Relaxed structures: I4mm BaSrTi2O6(110) [perovskite (100)] on Pm-3m CsCl(110)

3 cells of BaSrTi2O6(110) on 4 of CsCl(110), with [001] along [001]; the film is strained by +3.2% and −2.2% in the plane and +0.1% along its normal. The learned potential PET-MAD placed the film on the substrate, for up to three pairs of terminations. DFT then relaxed up to 6 Å on each side of the interface, with the rest of the substrate held and the rest of the film rigid, and the same atoms of each slab alone.

The interface (15 Ba, 28 Cl, 28 Cs, 90 O, 15 Sr and 30 Ti atoms), relaxed in r2SCAN+rVV10:
206
Lattice="-8.185 0 0 -4.0925 -11.5753 0 0 0 51.2" pbc="T T F"
Cl -10.231 -8.686 6.73
Cl -6.138 -8.686 6.73
Cs -8.181 -5.788 6.709
Cs -4.089 -5.788 6.709
Cl -6.138 -2.898 6.73
Cl -2.046 -2.898 6.73
Cs -8.181 0 6.709
Cs -4.089 0 6.709
Cs -8.177 -8.675 9.597
Cs -4.085 -8.675 9.597
Cl -6.141 -5.787 9.576
Cl -2.049 -5.787 9.576
Cs -8.177 -2.888 9.597
Cs -4.085 -2.888 9.597
Cl -6.141 0.001 9.576
Cl -2.049 0.001 9.576
Cl -10.231 -8.681 12.508
Cl -6.139 -8.681 12.508
Cs -8.185 -5.788 12.508
Cs -4.093 -5.788 12.508
Cl -6.139 -2.894 12.508
Cl -2.046 -2.894 12.508
Cs -4.092 0 12.508
Cs 0 0 12.508
Cs -8.185 -8.681 15.402
Cs -4.093 -8.681 15.402
Cl -6.139 -5.788 15.402
Cl -2.046 -5.788 15.402
Cs -8.185 -2.894 15.402
Cs -4.093 -2.894 15.402
Cl -6.139 0 15.402
Cl -2.046 0 15.402
Cl -10.231 -8.681 18.296
Cl -6.139 -8.681 18.296
Cs -8.185 -5.788 18.296
Cs -4.093 -5.788 18.296
Cl -6.139 -2.894 18.296
Cl -2.046 -2.894 18.296
Cs -4.092 0 18.296
Cs 0 0 18.296
Cs -8.188 -2.832 21.133
Cs -4.097 -2.832 21.137
Cl -6.145 -0.027 21.124
Cl -2.051 -0.027 21.118
Cl -10.221 -5.786 21.25
Cl -6.119 -5.785 21.25
Cs -8.193 -8.756 21.286
Cs -4.098 -8.753 21.286
Cs -8.147 -5.539 24.019
Cs -4.052 -5.54 24.046
Cl -6.157 -2.768 24.088
Cl -2.063 -2.758 24.064
Cs -8.196 -0.13 24.116
Cs -4.103 -0.135 24.127
Cl -10.256 -9.058 24.201
Cl -6.167 -9.073 24.179
O -6.274 -0.316 26.534
O -2.122 -0.319 26.573
O -2.2 -4.251 26.687
O -6.227 -4.245 26.746
O -8.348 -2.335 26.741
Ti -6.02 -2.255 26.721
Ti -1.929 -2.298 26.717
O -4.254 -2.193 26.736
O -8.348 -10.012 26.772
Ti -10.114 -9.92 26.77
Ti -6.017 -9.896 26.765
O -4.248 -9.898 26.785
O -6.252 -7.996 26.911
O -4.232 -6.185 26.93
O -8.327 -6.066 26.888
O -10.329 -7.998 26.958
Ti -10.131 -6.108 27.026
Ti -6.04 -6.123 27.03
Sr -3.987 -0.324 28.543
Sr -8.093 -4.122 28.633
O -2.111 -2.246 28.65
Ba -8.166 -0.333 28.595
O -10.283 -10.04 28.694
O -6.214 -10.027 28.69
Ba -8.169 -8.076 28.723
Sr -4.023 -8.094 28.671
Ba -4.073 -4.127 28.683
O -6.199 -2.231 28.653
O -10.274 -6.021 28.822
O -6.249 -6.049 28.823
O -10.354 -8.043 30.646
Ti -10.138 -9.987 30.685
O -8.312 -9.966 30.703
Ti -6.04 -9.988 30.685
O -4.217 -9.993 30.686
O -6.213 -8.043 30.709
O -4.211 -6.078 30.727
O -6.248 -4.159 30.683
O -2.147 -4.163 30.747
O -8.31 -2.24 30.668
Ti -6.045 -2.24 30.686
O -4.221 -2.243 30.685
Ti -1.947 -2.246 30.685
O -6.267 -0.326 30.729
O -2.157 -0.329 30.662
Ti -10.125 -6.11 30.759
O -8.303 -6.141 30.763
Ti -6.031 -6.101 30.758
O -10.285 -9.959 32.663
O -6.205 -9.969 32.664
Sr -8.106 -8.039 32.662
Ba -4.071 -8.036 32.663
O -10.298 -6.11 32.664
O -6.193 -6.101 32.663
Ba -8.163 -4.178 32.663
Sr -4.013 -4.18 32.662
O -6.205 -2.252 32.664
O -2.1 -2.242 32.663
Sr -8.106 -0.322 32.662
Ba -4.071 -0.319 32.663
Ti -10.14 -9.96 34.635
O -8.297 -9.98 34.645
Ti -6.047 -9.96 34.634
O -4.204 -9.977 34.63
O -6.237 -8.039 34.61
Ti -10.14 -6.101 34.634
O -8.297 -6.119 34.63
Ti -6.047 -6.102 34.635
O -4.205 -6.121 34.645
O -2.145 -4.181 34.61
O -8.297 -2.263 34.645
O -4.204 -2.26 34.63
Ti -6.047 -2.243 34.634
Ti -1.955 -2.243 34.635
O -6.237 -0.322 34.61
O -10.327 -8.039 34.662
O -6.235 -4.181 34.662
O -2.142 -0.322 34.662
O -10.298 -9.969 36.61
O -6.193 -9.959 36.61
Ba -8.163 -8.036 36.609
Sr -4.013 -8.039 36.609
O -10.285 -6.101 36.61
O -6.205 -6.11 36.61
Sr -8.106 -4.18 36.609
Ba -4.071 -4.178 36.609
O -2.113 -2.252 36.61
O -6.193 -2.242 36.61
Ba -8.163 -0.319 36.609
Sr -4.013 -0.322 36.609
Ti -10.14 -9.96 38.58
O -8.297 -9.977 38.576
Ti -6.047 -9.96 38.582
O -4.205 -9.98 38.591
O -10.33 -8.039 38.557
O -6.235 -8.039 38.609
Ti -10.14 -6.102 38.582
O -8.297 -6.121 38.591
Ti -6.047 -6.101 38.58
O -4.204 -6.119 38.576
O -6.237 -4.181 38.557
O -2.142 -4.181 38.609
O -8.297 -2.26 38.576
O -4.205 -2.263 38.591
Ti -6.047 -2.243 38.582
Ti -1.955 -2.243 38.58
O -6.235 -0.322 38.609
O -2.145 -0.322 38.557
O -10.296 -9.988 40.536
O -6.211 -9.944 40.538
Sr -8.086 -8.037 40.521
Ba -4.065 -8.037 40.511
O -10.304 -6.085 40.538
O -6.203 -6.129 40.536
Ba -8.158 -4.179 40.511
Sr -3.993 -4.178 40.521
O -2.111 -2.271 40.536
O -6.211 -2.227 40.538
Sr -8.086 -0.32 40.521
Ba -4.065 -0.321 40.511
O -4.173 -10.008 42.539
O -8.265 -9.929 42.543
O -10.321 -8.038 42.485
O -8.266 -6.149 42.539
O -4.173 -6.07 42.543
O -6.228 -4.179 42.485
O -4.173 -2.291 42.539
O -8.265 -2.212 42.543
O -2.136 -0.321 42.485
Ti -10.141 -9.96 42.559
Ti -6.049 -9.974 42.558
O -6.162 -8.038 42.558
Ti -10.142 -6.116 42.558
Ti -6.048 -6.102 42.559
O -2.069 -4.179 42.558
Ti -6.049 -2.257 42.558
Ti -1.956 -2.243 42.559
O -6.162 -0.321 42.558
Sr -3.985 -8.038 44.184
Sr -8.077 -4.179 44.184
Sr -3.984 -0.321 44.184
O -6.224 -10.03 44.45
O -10.317 -6.172 44.45
O -6.224 -2.313 44.45
O -10.318 -9.903 44.451
Ba -8.13 -8.037 44.471
O -6.226 -6.045 44.451
Ba -4.037 -4.179 44.471
O -2.133 -2.187 44.451
Ba -8.13 -0.321 44.471

The strained slab of I4mm BaSrTi2O6(110) [perovskite (100)] alone (15 Ba, 90 O, 15 Sr and 30 Ti atoms), relaxed in r2SCAN+rVV10:
150
Lattice="-8.185 0 0 -4.0925 -11.5753 0 0 0 32" pbc="T T F"
O -6.288 -8.043 7.105
O -2.197 -4.184 7.105
O -6.289 -0.326 7.105
O -10.319 -8.043 7.164
O -6.227 -4.185 7.163
O -2.134 -0.325 7.163
Ti -10.123 -9.985 7.304
O -8.349 -10.039 7.27
Ti -6.029 -9.953 7.303
O -4.255 -9.904 7.268
O -4.255 -6.181 7.27
Ti -10.122 -6.095 7.303
Ti -6.029 -6.127 7.303
O -8.349 -6.045 7.267
O -8.349 -2.322 7.271
Ti -1.937 -2.269 7.304
Ti -6.029 -2.236 7.303
O -4.256 -2.187 7.267
Sr -3.995 -8.042 9.035
Sr -8.086 -4.184 9.035
Sr -3.994 -0.324 9.034
Ba -8.166 -8.041 9.088
Ba -4.074 -4.183 9.09
Ba -8.166 -0.325 9.089
O -10.299 -9.982 9.16
O -6.202 -9.958 9.159
O -10.295 -6.1 9.16
O -6.207 -6.123 9.159
O -2.114 -2.265 9.159
O -6.202 -2.242 9.159
Ti -10.127 -9.971 11.15
O -8.307 -9.952 11.14
Ti -6.036 -9.973 11.15
O -4.216 -9.992 11.148
O -10.348 -8.041 11.093
Ti -10.128 -6.114 11.15
O -8.308 -6.133 11.148
Ti -6.035 -6.113 11.15
O -4.215 -6.094 11.14
O -6.256 -4.183 11.093
Ti -6.036 -2.256 11.15
O -4.215 -2.275 11.148
Ti -1.942 -2.255 11.15
O -8.307 -2.235 11.14
O -2.164 -0.324 11.093
O -6.234 -8.041 11.161
O -2.142 -4.183 11.162
O -6.234 -0.324 11.162
O -10.282 -9.964 13.096
O -6.202 -9.974 13.097
Sr -8.102 -8.043 13.095
Ba -4.067 -8.041 13.095
O -10.295 -6.115 13.097
O -6.189 -6.106 13.096
Ba -8.16 -4.183 13.095
Sr -4.01 -4.185 13.095
O -6.202 -2.257 13.097
O -2.097 -2.247 13.096
Sr -8.102 -0.327 13.095
Ba -4.067 -0.324 13.095
O -6.234 -8.044 15.043
O -2.141 -4.186 15.043
O -6.234 -0.327 15.043
Ti -10.136 -9.965 15.068
O -8.294 -9.985 15.078
Ti -6.044 -9.965 15.066
O -4.201 -9.982 15.063
O -10.324 -8.044 15.095
Ti -10.136 -6.106 15.066
O -8.293 -6.124 15.063
Ti -6.044 -6.107 15.068
O -4.201 -6.126 15.078
O -6.231 -4.186 15.095
O -8.294 -2.268 15.078
O -4.201 -2.265 15.063
Ti -6.044 -2.248 15.066
Ti -1.952 -2.248 15.068
O -2.139 -0.327 15.095
O -10.295 -9.974 17.043
O -6.189 -9.964 17.043
Ba -8.16 -8.041 17.042
Sr -4.01 -8.043 17.042
O -10.282 -6.106 17.043
O -6.202 -6.115 17.043
Sr -8.102 -4.185 17.042
Ba -4.067 -4.183 17.042
O -2.11 -2.257 17.043
O -6.189 -2.247 17.043
Ba -8.16 -0.324 17.042
Sr -4.01 -0.327 17.042
Ti -10.136 -9.965 19.013
O -8.293 -9.982 19.009
Ti -6.044 -9.965 19.015
O -4.201 -9.985 19.024
O -10.326 -8.044 18.99
O -6.231 -8.044 19.042
Ti -10.136 -6.107 19.015
O -8.294 -6.126 19.024
Ti -6.044 -6.106 19.013
O -4.201 -6.124 19.009
O -6.234 -4.186 18.99
O -2.139 -4.186 19.042
O -8.293 -2.265 19.009
O -4.201 -2.268 19.024
Ti -6.044 -2.248 19.015
Ti -1.951 -2.248 19.013
O -6.231 -0.327 19.042
O -2.141 -0.327 18.99
Ba -4.062 -8.042 20.944
Ba -8.154 -4.184 20.944
Ba -4.062 -0.326 20.944
O -10.292 -9.993 20.969
O -6.208 -9.948 20.97
Sr -8.082 -8.041 20.954
O -10.3 -6.09 20.97
O -6.2 -6.134 20.969
Sr -3.99 -4.183 20.954
O -2.107 -2.276 20.969
O -6.208 -2.232 20.97
Sr -8.082 -0.325 20.954
O -10.317 -8.043 22.918
O -6.225 -4.184 22.918
O -2.132 -0.326 22.918
Ti -10.138 -9.965 22.991
Ti -6.046 -9.979 22.991
O -4.17 -10.012 22.972
O -8.262 -9.934 22.975
O -6.158 -8.043 22.99
O -8.262 -6.154 22.972
Ti -10.138 -6.121 22.991
Ti -6.045 -6.107 22.991
O -4.17 -6.075 22.975
O -2.066 -4.184 22.99
Ti -6.046 -2.262 22.991
O -4.17 -2.296 22.972
O -8.262 -2.217 22.975
Ti -1.953 -2.248 22.991
O -6.158 -0.326 22.99
Sr -3.981 -8.043 24.617
Sr -8.074 -4.184 24.617
Sr -3.981 -0.326 24.617
O -6.221 -10.035 24.883
O -10.315 -9.908 24.883
Ba -8.126 -8.042 24.904
O -10.313 -6.177 24.883
O -6.222 -6.05 24.883
Ba -4.034 -4.184 24.904
O -6.221 -2.318 24.883
O -2.13 -2.191 24.883
Ba -8.126 -0.326 24.904

The interface (15 Ba, 28 Cl, 28 Cs, 90 O, 15 Sr and 30 Ti atoms), relaxed in r2SCAN+rVV10:
206
Lattice="-8.185 0 0 -4.0925 -11.5753 0 0 0 51.2" pbc="T T F"
Cl -10.231 -8.686 6.527
Cl -6.138 -8.686 6.527
Cs -8.181 -5.788 6.506
Cs -4.089 -5.788 6.506
Cl -6.138 -2.898 6.527
Cl -2.046 -2.898 6.527
Cs -8.181 0 6.506
Cs -4.089 0 6.506
Cs -8.177 -8.675 9.394
Cs -4.085 -8.675 9.394
Cl -6.141 -5.787 9.373
Cl -2.049 -5.787 9.373
Cs -8.177 -2.888 9.394
Cs -4.085 -2.888 9.394
Cl -6.141 0.001 9.373
Cl -2.049 0.001 9.373
Cl -10.231 -8.681 12.305
Cl -6.139 -8.681 12.305
Cs -8.185 -5.788 12.305
Cs -4.093 -5.788 12.305
Cl -6.139 -2.894 12.305
Cl -2.046 -2.894 12.305
Cs -4.092 0 12.305
Cs 0 0 12.305
Cs -8.185 -8.681 15.199
Cs -4.093 -8.681 15.199
Cl -6.139 -5.788 15.199
Cl -2.046 -5.788 15.199
Cs -8.185 -2.894 15.199
Cs -4.093 -2.894 15.199
Cl -6.139 0 15.199
Cl -2.046 0 15.199
Cl -10.231 -8.681 18.093
Cl -6.139 -8.681 18.093
Cs -8.185 -5.788 18.093
Cs -4.093 -5.788 18.093
Cl -6.139 -2.894 18.093
Cl -2.046 -2.894 18.093
Cs -4.092 0 18.093
Cs 0 0 18.093
Cs -8.166 -8.679 20.947
Cs -4.117 -8.676 20.943
Cl -10.235 -11.571 20.989
Cl -6.141 -11.57 21.042
Cl -6.14 -5.794 20.982
Cl -2.049 -5.782 20.964
Cs -8.198 -2.891 21.05
Cs -4.09 -2.893 21.056
Cl -10.233 -8.675 23.654
Cs -8.223 -11.517 23.916
Cs -4.065 -11.493 23.904
Cs -8.197 -5.829 23.856
Cs -4.085 -5.847 23.859
Cl -6.152 -2.874 23.877
Cl -6.154 -8.668 23.959
Cl -2.063 -2.957 24.05
O -8.32 -10.498 26.842
O -4.109 -10.421 26.837
Ba -10.198 -8.428 26.824
O -4.14 -6.435 26.798
O -8.31 -6.336 26.802
Ba -6.108 -4.423 26.874
Ba -2.019 -0.772 26.93
Sr -6.051 -8.419 27.026
O -8.217 -2.597 26.956
O -4.195 -2.517 26.957
Sr -1.977 -4.463 27.114
Sr -6.099 -0.735 27.204
O -6.234 -10.357 28.744
O -8.217 -8.398 28.685
O -4.205 -8.401 28.725
Ti -8.102 -6.457 28.725
Ti -4.006 -6.468 28.729
O -6.24 -6.436 28.723
O -10.327 -10.292 28.809
Ti -8.108 -10.342 28.752
Ti -4.011 -10.329 28.762
O -10.333 -6.503 28.769
O -8.288 -4.539 28.836
O -4.138 -4.541 28.797
Ti -8.112 -2.62 28.834
Ti -4.025 -2.605 28.828
O -2.133 -2.58 28.836
O -6.225 -2.655 28.878
O -8.24 -0.679 28.868
O -4.177 -0.678 28.902
O -8.254 -10.279 30.774
O -4.164 -10.308 30.781
Sr -10.147 -8.392 30.797
Ba -6.125 -8.392 30.789
O -8.245 -6.501 30.759
O -4.168 -6.474 30.763
Sr -6.056 -4.554 30.815
Ba -2.034 -4.558 30.821
O -8.276 -2.607 30.818
O -4.167 -2.635 30.816
Ba -6.126 -0.667 30.84
Sr -1.968 -0.67 30.822
Ti -8.103 -10.321 32.747
O -6.26 -10.338 32.743
Ti -4.011 -10.321 32.748
O -8.293 -8.4 32.723
O -10.352 -6.48 32.743
Ti -8.103 -6.463 32.748
Ti -4.011 -6.463 32.747
O -4.2 -4.542 32.723
Ti -8.103 -2.604 32.747
O -6.26 -2.621 32.743
Ti -4.011 -2.604 32.748
O -8.293 -0.683 32.723
O -10.353 -10.341 32.758
O -4.198 -8.4 32.776
O -6.26 -6.482 32.758
O -8.29 -4.542 32.776
O -2.168 -2.624 32.758
O -4.198 -0.683 32.776
O -8.249 -10.32 34.723
O -4.169 -10.33 34.724
Ba -10.219 -8.397 34.722
Sr -6.069 -8.4 34.722
O -8.261 -6.471 34.724
O -4.156 -6.462 34.723
Ba -6.126 -4.539 34.722
Sr -1.976 -4.541 34.722
O -8.249 -2.603 34.723
O -4.169 -2.613 34.724
Sr -6.069 -0.683 34.722
Ba -2.034 -0.68 34.722
O -10.352 -10.338 36.69
Ti -8.103 -10.321 36.695
O -6.26 -10.341 36.705
Ti -4.011 -10.321 36.694
O -8.29 -8.4 36.722
O -4.2 -8.4 36.67
O -10.353 -6.482 36.705
Ti -8.103 -6.463 36.694
O -6.26 -6.48 36.69
Ti -4.011 -6.463 36.695
O -8.293 -4.542 36.67
O -4.198 -4.542 36.722
Ti -8.103 -2.604 36.695
O -6.26 -2.624 36.705
Ti -4.011 -2.604 36.694
O -2.167 -2.621 36.69
O -8.29 -0.683 36.722
O -4.2 -0.683 36.67
O -8.261 -10.33 38.67
O -4.156 -10.32 38.67
Sr -10.161 -8.4 38.669
Ba -6.126 -8.397 38.669
O -8.249 -6.462 38.67
O -4.169 -6.471 38.67
Sr -6.069 -4.541 38.669
Ba -2.034 -4.539 38.669
O -8.261 -2.613 38.67
O -4.156 -2.603 38.67
Ba -6.126 -0.68 38.669
Sr -1.976 -0.683 38.669
O -10.371 -10.319 40.628
Ti -8.097 -10.326 40.613
O -6.279 -10.339 40.621
Ti -4.003 -10.325 40.614
O -8.308 -8.398 40.602
O -10.371 -6.481 40.621
Ti -8.095 -6.467 40.614
O -6.279 -6.461 40.628
Ti -4.004 -6.468 40.613
O -4.216 -4.539 40.602
Ti -8.097 -2.609 40.613
O -6.278 -2.622 40.621
Ti -4.003 -2.608 40.614
O -2.186 -2.602 40.628
O -8.308 -0.681 40.602
O -4.218 -8.398 40.67
O -8.31 -4.54 40.67
O -4.218 -0.682 40.67
O -8.264 -10.315 42.601
O -4.175 -10.34 42.601
O -8.267 -6.481 42.601
O -4.171 -6.456 42.601
O -8.264 -2.598 42.601
O -4.175 -2.623 42.601
Ba -10.222 -8.397 42.672
Sr -6.051 -8.398 42.719
Ba -6.13 -4.539 42.672
Sr -1.959 -4.54 42.719
Sr -6.051 -0.681 42.719
Ba -2.037 -0.68 42.672
O -10.405 -10.404 44.497
Ti -8.088 -10.305 44.46
O -6.315 -10.257 44.499
Ti -3.993 -10.338 44.459
Ti -8.086 -6.48 44.459
O -6.312 -6.546 44.497
O -10.407 -6.398 44.499
Ti -3.995 -6.446 44.46
O -2.22 -2.687 44.497
Ti -8.088 -2.588 44.46
Ti -3.993 -2.622 44.459
O -6.315 -2.54 44.499
O -4.186 -8.404 44.616
O -8.278 -4.546 44.616
O -4.186 -0.687 44.616
O -8.355 -8.402 44.669
O -4.262 -4.543 44.669
O -8.355 -0.685 44.669

The strained slab of I4mm BaSrTi2O6(110) [perovskite (100)] alone (15 Ba, 90 O, 15 Sr and 30 Ti atoms), relaxed in r2SCAN+rVV10:
150
Lattice="-8.185 0 0 -4.0925 -11.5753 0 0 0 32" pbc="T T F"
O -8.274 -10.389 7.111
O -4.184 -10.262 7.111
Ba -10.186 -8.397 7.093
O -4.181 -6.53 7.111
O -8.277 -6.404 7.111
Ba -6.094 -4.539 7.093
O -8.274 -2.672 7.111
O -4.183 -2.546 7.111
Ba -2.003 -0.681 7.093
Sr -6.045 -8.399 7.377
Sr -1.954 -4.54 7.377
Sr -6.044 -0.681 7.377
O -6.231 -10.373 9.032
O -10.323 -10.281 9.027
Ti -8.104 -10.334 9.008
Ti -4.011 -10.319 9.007
O -8.216 -8.397 9.01
O -10.324 -6.514 9.032
Ti -8.103 -6.461 9.007
Ti -4.012 -6.476 9.007
O -6.231 -6.423 9.027
O -4.124 -4.538 9.011
O -6.231 -2.656 9.031
Ti -8.104 -2.618 9.006
Ti -4.011 -2.603 9.008
O -2.138 -2.564 9.028
O -8.216 -0.68 9.01
O -4.2 -8.397 9.08
O -8.292 -4.538 9.08
O -4.2 -0.68 9.079
O -8.265 -10.305 11.024
O -4.164 -10.345 11.025
Sr -10.146 -8.395 11.046
O -8.256 -6.487 11.025
O -4.172 -6.447 11.024
Sr -6.054 -4.537 11.046
O -8.264 -2.588 11.025
O -4.164 -2.628 11.025
Sr -1.96 -0.679 11.046
Ba -6.125 -8.396 11.058
Ba -2.033 -4.538 11.058
Ba -6.126 -0.68 11.058
O -10.354 -10.34 12.995
Ti -8.104 -10.32 12.984
O -6.261 -10.337 12.98
Ti -4.012 -10.32 12.985
O -8.294 -8.399 12.96
O -4.199 -8.399 13.012
O -10.353 -6.479 12.98
Ti -8.104 -6.462 12.985
O -6.261 -6.481 12.995
Ti -4.012 -6.461 12.984
O -8.291 -4.541 13.012
O -4.201 -4.541 12.96
Ti -8.104 -2.603 12.984
O -6.261 -2.62 12.98
Ti -4.012 -2.603 12.985
O -2.169 -2.623 12.995
O -8.294 -0.682 12.96
O -4.199 -0.682 13.012
O -8.249 -10.319 14.96
O -4.17 -10.329 14.96
Ba -10.22 -8.396 14.959
Sr -6.07 -8.399 14.959
O -8.262 -6.47 14.96
O -4.157 -6.461 14.96
Ba -6.127 -4.538 14.959
Sr -1.977 -4.54 14.959
O -8.25 -2.602 14.96
O -4.17 -2.612 14.96
Sr -6.07 -0.682 14.959
Ba -2.035 -0.679 14.959
O -10.353 -10.337 16.926
Ti -8.104 -10.32 16.932
O -6.261 -10.34 16.941
Ti -4.012 -10.32 16.93
O -4.201 -8.399 16.907
O -10.354 -6.481 16.941
Ti -8.104 -6.461 16.93
O -6.261 -6.479 16.926
Ti -4.012 -6.462 16.932
O -8.294 -4.541 16.907
Ti -8.104 -2.603 16.932
O -6.261 -2.623 16.941
Ti -4.012 -2.603 16.93
O -2.168 -2.62 16.926
O -4.201 -0.682 16.907
O -8.291 -8.399 16.959
O -4.199 -4.541 16.959
O -8.291 -0.682 16.959
O -8.262 -10.329 18.907
O -4.157 -10.319 18.907
Sr -10.162 -8.399 18.905
Ba -6.127 -8.396 18.906
O -8.249 -6.461 18.907
O -4.17 -6.47 18.907
Sr -6.07 -4.54 18.905
Ba -2.035 -4.538 18.906
O -8.262 -2.612 18.907
O -4.157 -2.602 18.907
Ba -6.127 -0.679 18.906
Sr -1.977 -0.682 18.905
O -8.309 -8.397 20.839
O -4.217 -4.538 20.839
O -8.309 -0.68 20.839
O -10.372 -10.318 20.865
Ti -8.098 -10.325 20.85
O -6.279 -10.338 20.858
Ti -4.004 -10.324 20.851
O -4.219 -8.397 20.907
O -10.372 -6.48 20.858
Ti -8.096 -6.466 20.851
O -6.279 -6.46 20.865
Ti -4.005 -6.466 20.85
O -8.311 -4.539 20.907
Ti -8.098 -2.608 20.85
O -6.279 -2.621 20.858
Ti -4.004 -2.607 20.851
O -2.187 -2.601 20.865
O -4.219 -0.68 20.907
O -8.265 -10.314 22.838
O -4.176 -10.339 22.838
O -8.268 -6.48 22.838
O -4.172 -6.455 22.838
O -8.265 -2.597 22.838
O -4.176 -2.622 22.838
Ba -10.223 -8.396 22.908
Ba -6.13 -4.538 22.908
Ba -2.038 -0.679 22.908
Sr -6.052 -8.397 22.956
Sr -1.96 -4.539 22.956
Sr -6.052 -0.68 22.956
O -10.406 -10.403 24.734
Ti -8.089 -10.304 24.697
O -6.316 -10.255 24.736
Ti -3.994 -10.337 24.696
Ti -8.087 -6.479 24.696
O -6.313 -6.544 24.734
O -10.408 -6.397 24.736
Ti -3.996 -6.445 24.697
O -2.221 -2.686 24.734
Ti -8.089 -2.587 24.697
Ti -3.994 -2.62 24.696
O -6.316 -2.539 24.736
O -8.356 -8.401 24.906
O -4.187 -8.403 24.853
O -8.279 -4.545 24.853
O -4.263 -4.542 24.906
O -8.356 -0.684 24.906
O -4.187 -0.686 24.853
